Relaxed crystal structures

Nb3N4 (I-43d), relaxed in r2SCAN:
{"group": "I-43d", "cell": {"a": 6.514}, "sites": [["Nb", "12a", 0.375, 0, 0.25], ["N", "16c", 0.0739, 0.0739, 0.0739]]}

Nb7N12 (P-6), relaxed in r2SCAN:
{"group": "P-6", "cell": {"a": 8.432, "c": 2.97}, "sites": [["Nb", "1a", 0, 0, 0], ["Nb", "3j", 0.2751, 0.4261, 0], ["Nb", "3k", 0.7135, 0.5654, 0.5], ["N", "3j", 0.512, 0.3728, 0], ["N", "3k", 0.4729, 0.6141, 0.5], ["N", "3j", 0.2531, 0.0064, 0], ["N", "3k", 0.207, 0.2131, 0.5]]}

Nb2N3 (Pnma), relaxed in PBEsol:
{"group": "Pbnm", "cell": {"a": 8.055, "b": 8.187, "c": 2.974}, "sites": [["Nb", "4c", 0.3132, 0.9788, 0.25], ["Nb", "4c", 0.5042, 0.3055, 0.25], ["N", "4c", 0.874, 0.046, 0.25], ["N", "4c", 0.5485, 0.8785, 0.25], ["N", "4c", 0.2031, 0.222, 0.25]]}
